Relaxed point defects in ZnMg11Se12 (P3m1)

Each is one defect in a periodic cell, named by the atoms that it adds and removes. Nearby atoms may have rearranged, and its site needn't be the most stable one. Unless it was free, the lattice is the bulk crystal's, which may come from another functional.

One interstitial Zn atom (Mg33Se36Zn4, charge +1, atomic moments summing to 0.6 μB), loosely relaxed in r2SCAN+rVV10:
73
Lattice="-5.7412 -9.9441 0 -11.4825 0 0 0 0 -12.7431" pbc="T T T"
Zn -2.337 -1.368 -12.704
Zn -5.694 -7.282 -12.619
Zn -9.137 -1.368 -12.563
Se -15.268 -6.6 -11.162
Se -11.46 -6.633 -11.156
Se -7.647 -6.616 -11.175
Se -13.386 -3.318 -11.195
Se -5.739 -3.31 -11.183
Se -3.828 -0.003 -11.19
Se -13.34 -9.922 -11.133
Se -9.556 -3.37 -11.127
Se -5.77 -9.877 -10.875
Mg -3.85 -4.386 -9.56
Mg -5.737 -1.128 -9.552
Mg -13.365 -7.734 -9.532
Mg -9.565 -7.728 -9.533
Mg -5.738 -7.671 -9.508
Mg -11.47 -4.434 -9.535
Mg -7.628 -4.401 -9.544
Mg -9.56 -1.096 -9.544
Mg -1.946 -1.105 -9.546
Se -11.472 -8.852 -7.981
Se -15.3 -8.822 -7.952
Se -13.407 -5.513 -8.012
Se -9.556 -5.522 -7.974
Se -5.749 -5.503 -7.962
Se -11.494 -2.214 -7.967
Se -7.663 -2.203 -7.963
Se -3.844 -2.205 -7.976
Se -7.672 -8.824 -7.94
Mg -13.402 -7.73 -6.399
Mg -9.562 -7.738 -6.386
Mg -5.741 -7.743 -6.36
Mg -11.489 -4.405 -6.401
Mg -7.666 -4.403 -6.371
Mg -3.831 -4.414 -6.388
Mg -9.589 -1.089 -6.362
Mg -5.757 -1.105 -6.377
Mg -1.91 -1.099 -6.377
Se -13.408 -9.927 -4.786
Se -9.577 -9.941 -4.783
Se -5.752 -9.942 -4.766
Se -11.472 -6.63 -4.832
Se -7.663 -6.632 -4.77
Se -3.822 -6.613 -4.814
Se -9.591 -3.305 -4.784
Se -5.75 -3.314 -4.764
Se -1.929 -3.328 -4.822
Mg -13.351 -7.692 -3.258
Mg -11.504 -4.475 -3.256
Mg -9.583 -7.741 -3.22
Mg -5.764 -7.706 -3.197
Mg -3.801 -4.456 -3.24
Mg -7.711 -4.427 -3.23
Mg -9.585 -1.1 -3.15
Mg -5.778 -1.063 -3.235
Mg -1.967 -1.131 -3.216
Se -15.32 -8.706 -1.678
Se -11.613 -2.282 -1.674
Se -11.479 -8.844 -1.611
Se -13.401 -5.534 -1.615
Se -9.571 -5.543 -1.616
Se -5.767 -5.497 -1.608
Se -7.655 -2.228 -1.633
Se -3.908 -2.245 -1.642
Se -7.612 -8.922 -1.538
Zn -11.221 -0.139 -0.493
Mg -13.368 -7.733 -0.017
Mg -9.552 -7.742 -0.013
Mg -11.468 -4.439 -0.023
Mg -7.676 -4.425 -0.014
Mg -3.824 -4.428 -0.025
Mg -5.761 -1.096 -0.018

Se in place of one Mg atom (Mg32Se37Zn3, charge +2), relaxed in r2SCAN+rVV10:
72
Lattice="-5.7412 -9.9441 0 -11.4825 0 0 0 0 -12.7431" pbc="T T T"
Mg -9.54 -7.751 -12.674
Mg -13.426 -7.698 -12.711
Mg -11.539 -4.42 -12.717
Mg -7.585 -4.412 -12.707
Mg -3.821 -4.426 -12.716
Zn -1.926 -1.291 -12.654
Mg -5.72 -1.173 -12.709
Zn -9.592 -1.102 -12.73
Zn -5.564 -7.63 -12.638
Se -5.784 -9.917 -11.359
Se -11.468 -6.641 -11.155
Se -7.615 -6.639 -11.183
Se -9.562 -3.327 -11.221
Se -7.64 -0.004 -11.212
Se -3.802 -0.034 -11.185
Se -15.293 -6.609 -11.101
Se -5.713 -3.327 -11.1
Se -1.924 -3.331 -11.112
Mg -13.381 -7.761 -9.555
Mg -9.55 -7.754 -9.565
Mg -5.756 -7.736 -9.566
Mg -11.466 -4.432 -9.559
Mg -7.653 -4.437 -9.556
Mg -9.566 -1.113 -9.637
Mg -5.737 -1.105 -9.556
Mg -1.925 -1.097 -9.57
Mg -3.847 -4.409 -9.49
Se -15.329 -8.874 -8.02
Se -11.492 -8.852 -7.97
Se -7.649 -8.852 -7.966
Se -9.574 -5.531 -7.975
Se -11.472 -2.196 -8.025
Se -7.688 -2.207 -8.002
Se -13.393 -5.543 -7.945
Se -5.78 -5.55 -7.901
Se -3.836 -2.183 -7.9
Mg -13.441 -7.777 -6.397
Mg -5.694 -7.806 -6.39
Mg -9.594 -7.735 -6.436
Mg -11.48 -4.38 -6.4
Mg -7.696 -4.351 -6.4
Mg -3.832 -4.429 -6.359
Mg -9.582 -1.109 -6.388
Mg -5.837 -1.125 -6.403
Mg -1.836 -1.123 -6.395
Se -11.498 -6.631 -4.79
Se -3.842 -6.636 -4.776
Se -9.572 -3.312 -4.774
Se -5.741 -3.319 -4.753
Se -1.925 -3.309 -4.779
Se -11.481 -0.009 -4.76
Se -7.671 -0.013 -4.774
Se -9.569 -9.942 -4.735
Se -7.661 -6.643 -4.721
Se -9.492 -7.786 -3.171
Mg -13.439 -7.738 -3.197
Mg -11.515 -4.397 -3.198
Mg -7.645 -4.38 -3.169
Mg -3.821 -4.434 -3.158
Mg -9.582 -1.111 -3.16
Mg -5.782 -1.146 -3.174
Mg -5.692 -7.747 -3.139
Mg -1.889 -1.159 -3.144
Se -7.701 -8.824 -1.658
Se -11.469 -8.842 -1.645
Se -9.57 -5.556 -1.644
Se -13.397 -5.542 -1.587
Se -15.324 -8.853 -1.528
Se -5.731 -5.562 -1.536
Se -11.496 -2.211 -1.545
Se -7.679 -2.206 -1.549
Se -3.81 -2.212 -1.546

Se in place of one Mg atom (Mg32Se37Zn3, charge -2), relaxed in r2SCAN+rVV10:
72
Lattice="-5.7412 -9.9441 0 -11.4825 0 0 0 0 -12.7431" pbc="T T T"
Mg -13.46 -7.72 -12.687
Mg -7.722 -4.43 -12.74
Mg -3.846 -4.413 -12.723
Mg -5.785 -1.092 -12.68
Zn -1.892 -1.077 -12.71
Zn -9.565 -1.023 -12.728
Zn -5.733 -7.769 -12.643
Se -9.562 -9.922 -11.162
Se -3.862 -6.622 -11.158
Se -13.361 -3.29 -11.186
Se -11.492 -6.594 -11.133
Se -7.663 -6.584 -11.131
Se -9.567 -3.283 -11.116
Se -5.781 -3.309 -11.139
Se -11.398 -0.046 -11.122
Se -7.723 -0.02 -11.099
Mg -13.42 -7.719 -9.554
Mg -9.57 -7.731 -9.574
Mg -5.75 -7.723 -9.582
Mg -11.49 -4.429 -9.579
Mg -7.653 -4.437 -9.565
Mg -3.841 -4.369 -9.579
Mg -5.732 -1.084 -9.569
Mg -1.918 -1.08 -9.612
Mg -9.564 -1.087 -9.549
Se -11.577 -8.798 -8.093
Se -7.568 -8.794 -8.094
Se -3.824 -2.243 -8.075
Se -13.441 -5.475 -7.998
Se -9.572 -5.486 -7.963
Se -5.714 -5.478 -7.971
Se -11.439 -2.239 -7.974
Se -7.703 -2.238 -7.956
Se -15.318 -8.813 -7.905
Mg -13.384 -7.669 -6.36
Mg -5.75 -7.669 -6.359
Mg -5.952 -1.166 -6.43
Mg -1.7 -1.162 -6.443
Mg -9.551 -7.488 -6.273
Mg -11.518 -4.436 -6.349
Mg -7.607 -4.433 -6.335
Mg -3.832 -4.368 -6.349
Mg -9.567 -1.072 -6.324
Se -3.824 -0.016 -5.752
Se -11.527 -6.589 -4.827
Se -7.59 -6.588 -4.812
Se -9.561 -3.293 -4.77
Se -13.368 -9.913 -4.735
Se -5.748 -9.919 -4.74
Se -3.819 -6.603 -4.736
Se -1.914 -3.253 -4.738
Se -5.717 -3.234 -4.719
Se -9.488 -9.471 -3.505
Mg -11.434 -4.489 -3.169
Mg -7.689 -4.476 -3.162
Mg -13.306 -7.707 -3.132
Mg -5.817 -7.716 -3.107
Mg -3.834 -4.402 -3.139
Mg -9.564 -1.089 -3.124
Mg -5.767 -1.054 -3.027
Mg -1.827 -1.14 -3.019
Se -15.326 -8.822 -1.574
Se -13.405 -5.503 -1.573
Se -9.569 -5.498 -1.569
Se -5.755 -5.517 -1.563
Se -11.443 -2.22 -1.532
Se -7.694 -2.212 -1.549
Se -3.83 -2.266 -1.433
Se -11.66 -8.827 -1.337
Se -7.473 -8.829 -1.254
Mg -9.599 -7.711 -0.169
Mg -11.419 -4.429 0

Se in place of one Mg atom (Mg32Se37Zn3, charge -4), loosely relaxed in r2SCAN+rVV10:
72
Lattice="-5.7412 -9.9441 0 -11.4825 0 0 0 0 -12.7431" pbc="T T T"
Zn -5.592 -7.57 -12.616
Zn -2.046 -1.328 -12.628
Se -15.277 -6.628 -11.205
Se -11.489 -6.62 -11.187
Se -13.377 -3.332 -11.206
Se -9.571 -3.255 -11.151
Se -5.769 -3.294 -11.229
Se -7.708 -0.022 -11.153
Se -9.624 -9.933 -11.123
Se -7.669 -6.579 -11.094
Se -11.29 -0.1 -10.83
Mg -13.337 -7.768 -9.58
Mg -11.417 -4.453 -9.572
Mg -7.694 -4.466 -9.603
Mg -3.866 -4.396 -9.622
Mg -5.719 -1.037 -9.619
Mg -1.924 -1.032 -9.565
Mg -5.798 -7.751 -9.55
Mg -9.586 -7.72 -9.533
Mg -9.501 -1.139 -9.493
Se -13.43 -5.503 -8.063
Se -5.681 -5.476 -8.081
Se -3.839 -2.281 -8.099
Se -11.533 -8.833 -8.014
Se -9.598 -5.496 -7.999
Se -7.66 -2.206 -8.028
Se -15.29 -8.793 -7.909
Se -7.683 -8.821 -7.917
Se -11.512 -2.247 -7.909
Mg -7.681 -4.281 -6.496
Mg -5.867 -1.145 -6.507
Mg -13.372 -7.68 -6.389
Mg -5.701 -7.681 -6.384
Mg -11.515 -4.461 -6.387
Mg -3.831 -4.409 -6.376
Mg -1.937 -1.155 -6.395
Mg -9.645 -1.059 -6.34
Mg -9.412 -7.82 -5.499
Se -7.433 -6.28 -5.111
Se -4.014 -0.365 -5.118
Se -13.45 -9.94 -4.811
Se -5.776 -9.915 -4.792
Se -11.561 -6.582 -4.823
Se -3.822 -6.619 -4.76
Se -9.597 -3.27 -4.812
Se -5.774 -3.289 -4.762
Se -1.917 -3.31 -4.763
Mg -5.76 -1.035 -3.252
Mg -13.377 -7.731 -3.201
Mg -11.473 -4.444 -3.198
Mg -7.722 -4.444 -3.239
Mg -3.842 -4.415 -3.227
Se -8.61 -8.291 -3.116
Mg -6.107 -7.772 -3.104
Mg -9.606 -1.091 -3.146
Mg -2.069 -0.779 -3.113
Se -11.619 -8.885 -1.565
Se -15.339 -8.818 -1.621
Se -13.43 -5.513 -1.591
Se -5.794 -5.54 -1.591
Se -9.604 -5.395 -1.55
Se -11.525 -2.21 -1.636
Se -7.687 -2.204 -1.616
Se -3.862 -2.171 -1.599
Se -7.176 -9.136 -0.697
Mg -9.407 -7.844 -0.684
Mg -3.862 -4.407 -0.058
Mg -13.383 -7.782 -0.021
Mg -11.438 -4.406 -0.02
Mg -7.732 -4.4 -0.015
Mg -5.818 -1.055 -0.024
Zn -9.783 -1.006 -0.014

Se in place of one Mg atom (Mg32Se37Zn3, charge +1, atomic moments summing to 0.7 μB), relaxed in r2SCAN+rVV10:
72
Lattice="-5.7412 -9.9441 0 -11.4825 0 0 0 0 -12.7431" pbc="T T T"
Mg -13.393 -7.693 -12.719
Mg -9.543 -7.656 -12.728
Zn -5.595 -7.615 -12.65
Mg -11.502 -4.358 -12.697
Mg -3.824 -4.426 -12.731
Mg -7.637 -4.348 -12.689
Zn -1.946 -1.259 -12.68
Zn -9.593 -1.088 -12.731
Se -5.778 -9.897 -11.335
Se -13.378 -9.936 -11.203
Se -7.617 -6.615 -11.165
Se -3.795 -0.006 -11.221
Se -15.292 -6.612 -11.11
Se -11.465 -6.623 -11.14
Se -13.399 -3.326 -11.137
Se -9.569 -3.258 -11.131
Se -5.725 -3.321 -11.127
Mg -13.37 -7.76 -9.556
Mg -9.546 -7.75 -9.563
Mg -5.762 -7.739 -9.568
Mg -9.569 -1.088 -9.607
Mg -5.733 -1.115 -9.58
Mg -1.924 -1.102 -9.592
Mg -11.463 -4.427 -9.534
Mg -7.659 -4.428 -9.536
Mg -3.851 -4.434 -9.52
Se -15.326 -8.87 -8.01
Se -11.487 -8.874 -7.995
Se -7.651 -8.869 -7.978
Se -13.393 -5.554 -7.952
Se -3.834 -2.254 -7.997
Se -11.485 -2.205 -7.994
Se -7.68 -2.214 -7.977
Se -9.572 -5.555 -7.94
Se -5.783 -5.562 -7.906
Mg -13.407 -7.784 -6.393
Mg -9.594 -7.829 -6.372
Mg -5.716 -7.816 -6.385
Mg -11.477 -4.421 -6.37
Mg -7.703 -4.375 -6.374
Mg -3.835 -4.443 -6.365
Mg -5.787 -1.181 -6.42
Mg -1.887 -1.182 -6.412
Mg -9.585 -1.111 -6.374
Se -3.841 -0.201 -4.928
Se -15.317 -6.66 -4.781
Se -11.479 -6.649 -4.783
Se -13.39 -3.365 -4.771
Se -9.578 -3.307 -4.755
Se -7.665 -0.017 -4.785
Se -0.01 -0.013 -4.764
Se -7.665 -6.645 -4.696
Se -5.765 -3.372 -4.747
Se -9.446 -7.791 -3.156
Mg -13.407 -7.741 -3.198
Mg -3.824 -4.464 -3.166
Mg -11.477 -4.418 -3.155
Mg -1.943 -1.152 -3.2
Mg -9.585 -1.082 -3.155
Mg -5.742 -1.136 -3.223
Mg -5.692 -7.744 -3.14
Mg -7.688 -4.381 -3.123
Se -11.444 -8.837 -1.658
Se -7.702 -8.821 -1.671
Se -13.388 -5.538 -1.582
Se -7.669 -2.157 -1.558
Se -3.821 -2.228 -1.574
Se -15.322 -8.832 -1.524
Se -5.746 -5.554 -1.53
Se -9.576 -5.35 -1.454
Se -11.53 -2.149 -1.539
Mg -5.715 -1.135 0.001

Se in place of one Mg atom (Mg32Se37Zn3, charge -1, atomic moments summing to 0.6 μB), loosely relaxed in r2SCAN+rVV10:
72
Lattice="-5.7412 -9.9441 0 -11.4825 0 0 0 0 -12.7431" pbc="T T T"
Mg -13.465 -7.695 -12.694
Zn -5.691 -7.704 -12.652
Mg -3.84 -4.415 -12.729
Zn -9.572 -1.056 -12.728
Mg -5.775 -1.134 -12.691
Zn -1.875 -1.124 -12.697
Se -9.554 -9.94 -11.179
Se -13.376 -3.286 -11.184
Se -11.413 -0.011 -11.165
Se -11.489 -6.608 -11.149
Se -7.648 -6.605 -11.142
Se -3.852 -6.608 -11.142
Se -9.563 -3.281 -11.126
Se -5.767 -3.313 -11.134
Se -7.705 -0.008 -11.138
Mg -13.414 -7.726 -9.553
Mg -9.567 -7.746 -9.574
Mg -5.747 -7.726 -9.568
Mg -11.49 -4.412 -9.582
Mg -7.653 -4.429 -9.565
Mg -3.84 -4.357 -9.56
Mg -9.572 -1.08 -9.561
Mg -5.735 -1.076 -9.572
Mg -1.911 -1.072 -9.607
Se -11.556 -8.801 -8.063
Se -7.596 -8.807 -8.06
Se -13.426 -5.476 -8.002
Se -9.582 -5.494 -7.99
Se -5.722 -5.482 -7.975
Se -11.466 -2.215 -7.975
Se -7.693 -2.215 -7.965
Se -3.829 -2.206 -8.021
Se -15.316 -8.821 -7.915
Mg -13.385 -7.676 -6.369
Mg -5.755 -7.681 -6.365
Mg -11.516 -4.419 -6.358
Mg -7.621 -4.427 -6.354
Mg -3.829 -4.374 -6.357
Mg -5.923 -1.155 -6.433
Mg -1.753 -1.148 -6.431
Mg -9.556 -7.481 -6.301
Mg -9.578 -1.078 -6.333
Se -9.587 -9.905 -5.543
Se -11.54 -6.578 -4.845
Se -7.576 -6.577 -4.827
Se -3.825 -6.604 -4.754
Se -9.559 -3.294 -4.779
Se -13.374 -9.934 -4.73
Se -5.766 -9.932 -4.722
Se -5.729 -3.254 -4.727
Se -1.921 -3.255 -4.74
Se -9.434 -9.237 -3.332
Mg -13.344 -7.697 -3.171
Mg -11.425 -4.492 -3.177
Mg -7.708 -4.494 -3.163
Mg -3.832 -4.426 -3.152
Mg -5.788 -7.708 -3.131
Mg -9.575 -1.099 -3.127
Mg -5.785 -1.13 -3.06
Mg -1.836 -1.181 -3.021
Se -13.399 -5.519 -1.578
Se -9.578 -5.527 -1.559
Se -5.747 -5.53 -1.554
Se -15.327 -8.821 -1.545
Se -3.834 -2.262 -1.497
Se -11.445 -2.23 -1.531
Se -7.703 -2.229 -1.548
Se -11.63 -8.877 -1.42
Se -7.471 -8.871 -1.287
Mg -9.582 -7.711 -0.112
Mg -11.414 -4.429 -0.004
Mg -7.728 -4.44 0

Se in place of one Zn atom (Mg33Se37Zn2, charge +2), loosely relaxed in r2SCAN+rVV10:
72
Lattice="-5.7412 -9.9441 0 -11.4825 0 0 0 0 -12.7431" pbc="T T T"
Mg -11.506 -4.463 -12.739
Mg -3.827 -4.423 -12.736
Se -9.62 -1.083 -12.737
Zn -2.027 -1.103 -12.741
Se -17.214 -9.938 -11.267
Se -7.637 -6.63 -11.167
Se -3.836 -6.627 -11.174
Se -9.568 -3.295 -11.188
Se -1.922 -3.301 -11.179
Se -7.672 -0.005 -11.199
Se -3.816 -0.01 -11.164
Se -11.477 -6.633 -11.135
Se -5.736 -3.313 -11.148
Mg -9.553 -7.743 -9.559
Mg -13.429 -7.679 -9.533
Mg -5.708 -7.66 -9.55
Mg -11.546 -4.418 -9.534
Mg -7.583 -4.426 -9.524
Mg -3.831 -4.421 -9.544
Mg -5.703 -1.166 -9.524
Mg -1.962 -1.169 -9.549
Mg -9.567 -1.106 -9.488
Se -11.497 -8.854 -8.016
Se -7.621 -8.864 -8.029
Se -15.323 -8.843 -7.973
Se -9.568 -5.507 -8.019
Se -11.488 -2.204 -7.978
Se -7.658 -2.217 -7.961
Se -13.41 -5.516 -7.939
Se -5.729 -5.524 -7.927
Se -3.823 -2.23 -7.929
Mg -13.404 -7.749 -6.377
Mg -9.549 -7.742 -6.413
Mg -5.733 -7.748 -6.366
Mg -11.475 -4.405 -6.375
Mg -7.655 -4.418 -6.37
Mg -9.567 -1.106 -6.367
Mg -5.747 -1.107 -6.373
Mg -1.897 -1.107 -6.366
Mg -3.824 -4.425 -6.331
Se -17.219 -9.942 -4.76
Se -9.561 -9.931 -4.807
Se -11.457 -6.644 -4.827
Se -7.655 -6.641 -4.8
Se -9.558 -3.32 -4.775
Se -7.643 0 -4.771
Se -15.305 -6.662 -4.724
Se -13.368 -3.3 -4.728
Se -5.746 -3.31 -4.72
Mg -9.559 -1.111 -3.25
Mg -13.322 -7.725 -3.223
Mg -9.559 -7.742 -3.199
Mg -5.807 -7.735 -3.184
Mg -11.452 -4.488 -3.225
Mg -7.675 -4.477 -3.208
Mg -3.815 -4.43 -3.184
Mg -5.699 -1.06 -3.21
Mg -1.953 -1.047 -3.188
Se -11.485 -8.834 -1.597
Se -13.389 -5.527 -1.611
Se -9.578 -5.532 -1.594
Se -5.745 -5.541 -1.575
Se -7.678 -2.198 -1.56
Se -3.821 -2.212 -1.584
Se -15.345 -8.855 -1.508
Se -7.642 -8.854 -1.532
Se -11.497 -2.185 -1.506
Mg -13.375 -7.69 0
Mg -9.57 -7.736 -0.009
Zn -5.807 -7.639 -0.001
Mg -7.636 -4.448 -0.003
Mg -5.706 -1.108 -0.006

Se in place of one Zn atom (Mg33Se37Zn2, charge +1, atomic moments summing to 0.7 μB), relaxed in r2SCAN+rVV10:
72
Lattice="-5.7412 -9.9441 0 -11.4825 0 0 0 0 -12.7431" pbc="T T T"
Mg -11.464 -4.465 -12.691
Mg -7.673 -4.432 -12.707
Se -9.672 -1.082 -12.72
Se -11.473 -0.006 -11.283
Se -7.608 -6.68 -11.178
Se -3.832 -6.62 -11.187
Se -13.39 -3.309 -11.166
Se -7.692 -0.011 -11.203
Se -3.817 -0.037 -11.162
Se -11.492 -6.685 -11.143
Se -5.743 -3.315 -11.143
Se -9.559 -3.494 -11.007
Mg -9.548 -7.759 -9.561
Mg -13.43 -7.721 -9.56
Mg -5.694 -7.687 -9.574
Mg -3.827 -4.421 -9.555
Mg -1.944 -1.186 -9.552
Mg -11.5 -4.486 -9.513
Mg -7.619 -4.485 -9.509
Mg -9.563 -1.197 -9.54
Mg -5.731 -1.171 -9.532
Se -15.32 -8.868 -8
Se -11.494 -8.868 -8.01
Se -7.618 -8.877 -8.027
Se -13.399 -5.529 -7.96
Se -11.488 -2.228 -7.962
Se -9.564 -5.579 -7.929
Se -5.737 -5.531 -7.949
Se -7.657 -2.233 -7.944
Se -3.823 -2.226 -7.934
Mg -9.551 -7.761 -6.389
Mg -13.404 -7.746 -6.395
Mg -5.729 -7.745 -6.387
Mg -11.467 -4.413 -6.353
Mg -3.821 -4.405 -6.355
Mg -9.571 -1.106 -6.368
Mg -5.756 -1.106 -6.373
Mg -1.885 -1.107 -6.367
Mg -7.66 -4.42 -6.348
Se -13.391 -9.926 -4.792
Se -9.56 -9.933 -4.804
Se -5.735 -9.926 -4.773
Se -11.468 -6.635 -4.801
Se -7.646 -6.63 -4.78
Se -3.821 -6.589 -4.815
Se -13.362 -3.287 -4.73
Se -9.562 -3.29 -4.744
Se -5.746 -3.295 -4.733
Mg -13.372 -7.673 -3.232
Mg -9.557 -7.74 -3.188
Mg -5.767 -7.672 -3.207
Mg -11.442 -4.464 -3.198
Mg -7.679 -4.432 -3.18
Mg -3.813 -4.412 -3.186
Mg -5.734 -1.052 -3.204
Mg -9.558 -1.016 -3.188
Mg -1.934 -1.032 -3.185
Se -15.335 -8.657 -1.697
Se -11.489 -8.827 -1.604
Se -13.369 -5.48 -1.6
Se -9.576 -5.537 -1.579
Se -5.76 -5.485 -1.573
Se -7.697 -2.189 -1.556
Se -3.825 -2.185 -1.59
Se -7.637 -8.849 -1.545
Se -11.497 -2.18 -1.472
Zn -5.745 -7.644 -0.064
Mg -9.566 -7.762 -0.003
Mg -13.412 -7.705 -0.041
Mg -3.823 -4.394 0.001
Mg -5.739 -1.105 -0.009
Zn -2.023 -1.107 -0.004

Mg in place of one Se atom (Mg34Se35Zn3, charge +2), loosely relaxed in r2SCAN+rVV10:
72
Lattice="-5.7412 -9.9441 0 -11.4825 0 0 0 0 -12.7431" pbc="T T T"
Mg -13.396 -7.731 -12.738
Mg -9.587 -7.723 -12.727
Zn -5.763 -7.222 -12.735
Mg -11.485 -4.438 -12.724
Zn -9.129 -1.387 -12.734
Zn -2.347 -1.352 -12.694
Mg -17.216 -9.936 -12.258
Se -3.854 -6.625 -11.157
Se -5.733 -3.312 -11.173
Se -7.671 -0.023 -11.163
Se -11.495 -6.635 -11.123
Se -7.646 -6.612 -11.145
Se -9.553 -3.311 -11.142
Se -1.931 -3.317 -11.146
Se -3.843 -0.01 -11.146
Mg -1.915 -1.104 -9.557
Mg -13.399 -7.729 -9.51
Mg -9.588 -7.723 -9.511
Mg -5.749 -7.723 -9.55
Mg -11.491 -4.44 -9.506
Mg -7.623 -4.4 -9.52
Mg -3.869 -4.402 -9.516
Mg -9.558 -1.118 -9.538
Mg -5.749 -1.148 -9.518
Se -15.335 -8.853 -8.003
Se -11.494 -8.848 -7.965
Se -7.639 -8.849 -8.008
Se -13.412 -5.523 -7.958
Se -9.569 -5.52 -7.961
Se -11.483 -2.19 -8.003
Se -5.749 -5.528 -7.942
Se -7.663 -2.212 -7.935
Se -3.826 -2.206 -7.942
Mg -13.397 -7.734 -6.354
Mg -9.567 -7.733 -6.355
Mg -5.735 -7.742 -6.359
Mg -11.483 -4.417 -6.351
Mg -7.647 -4.416 -6.355
Mg -3.833 -4.412 -6.359
Mg -9.573 -1.096 -6.353
Mg -5.737 -1.11 -6.36
Mg -1.903 -1.1 -6.359
Se -13.407 -9.93 -4.753
Se -9.535 -9.93 -4.755
Se -7.644 -6.651 -4.758
Se -15.304 -6.645 -4.757
Se -11.476 -6.628 -4.774
Se -17.22 -9.941 -4.746
Se -13.367 -3.293 -4.746
Se -9.582 -3.294 -4.747
Se -5.727 -3.308 -4.749
Mg -13.386 -7.727 -3.189
Mg -9.571 -7.726 -3.182
Mg -7.707 -4.45 -3.232
Mg -11.477 -4.434 -3.185
Mg -3.766 -4.445 -3.231
Mg -5.731 -1.037 -3.232
Mg -5.729 -7.767 -3.145
Mg -9.593 -1.074 -3.14
Mg -1.87 -1.077 -3.133
Se -11.489 -8.838 -1.581
Se -13.399 -5.525 -1.582
Se -9.573 -5.521 -1.575
Se -5.748 -5.476 -1.64
Se -7.614 -2.239 -1.642
Se -3.851 -2.22 -1.631
Se -15.373 -8.869 -1.43
Se -7.598 -8.857 -1.411
Se -11.471 -2.137 -1.392
Mg -7.658 -4.421 -0.002
Mg -3.827 -4.418 -0.013
Mg -5.741 -1.103 -0.012

Mg in place of one Se atom (Mg34Se35Zn3, charge +4), relaxed in r2SCAN+rVV10:
72
Lattice="-5.7412 -9.9441 0 -11.4825 0 0 0 0 -12.7431" pbc="T T T"
Mg -13.393 -7.691 -12.671
Mg -9.614 -7.679 -12.712
Zn -5.716 -7.348 -12.69
Mg -11.467 -1.067 -12.666
Zn -8.693 -1.111 -12.668
Mg -5.737 -1.096 -12.711
Se -1.782 -2.899 -11.365
Se -9.665 -2.983 -11.325
Se -7.604 -6.626 -11.144
Se -11.47 -6.478 -11.144
Se -3.811 -6.538 -11.084
Se -5.734 -3.292 -11.147
Se -13.263 -9.861 -10.968
Se -9.66 -9.84 -11.021
Mg -13.344 -7.597 -9.475
Mg -9.607 -7.618 -9.49
Mg -7.555 -4.392 -9.479
Mg -3.916 -4.383 -9.457
Mg -11.479 -4.324 -9.548
Mg -5.722 -7.485 -9.406
Mg -9.335 -1.142 -9.383
Mg -5.725 -1.125 -9.431
Mg -2.13 -1.127 -9.4
Se -11.479 -2.11 -8.065
Se -15.333 -8.825 -8.026
Se -7.616 -8.828 -8.043
Se -13.408 -5.433 -8.002
Se -9.541 -5.444 -8.033
Se -11.481 -8.812 -7.923
Se -7.603 -2.23 -7.871
Se -3.866 -2.221 -7.886
Se -5.74 -5.487 -7.831
Mg -9.534 -7.759 -6.381
Mg -13.41 -7.743 -6.377
Mg -11.476 -4.385 -6.424
Mg -5.729 -7.808 -6.311
Mg -7.659 -4.444 -6.315
Mg -3.819 -4.438 -6.302
Mg -9.58 -1.101 -6.319
Mg -5.747 -1.09 -6.285
Mg -1.89 -1.107 -6.323
Se -11.452 -6.662 -4.854
Se -13.398 -3.362 -4.833
Se -9.557 -3.366 -4.841
Se -13.442 -9.934 -4.7
Se -15.298 -6.738 -4.713
Se -7.655 -6.734 -4.74
Se -5.741 -3.351 -4.707
Se -11.477 -0.035 -4.721
Se -3.805 -0.005 -4.744
Mg -13.259 -7.698 -3.256
Mg -11.478 -4.573 -3.319
Mg -7.697 -4.531 -3.256
Mg -9.615 -7.78 -3.193
Mg -5.77 -7.832 -3.153
Mg -3.789 -4.521 -3.248
Mg -9.572 -1.243 -3.188
Mg -1.951 -1.202 -3.188
Mg -5.755 -1.074 -3.217
Se -11.505 -2.432 -1.922
Se -7.576 -2.277 -1.654
Se -3.954 -2.276 -1.664
Se -13.457 -5.601 -1.584
Se -9.538 -5.583 -1.602
Se -5.745 -5.581 -1.622
Se -11.536 -8.852 -1.536
Se -7.605 -9.022 -1.298
Se -15.57 -9.095 -0.982
Mg -11.489 -4.445 -0.153
Mg -7.635 -4.443 -0.035
Mg -3.848 -4.413 -0.025
Zn -2.756 -1.02 -0.044
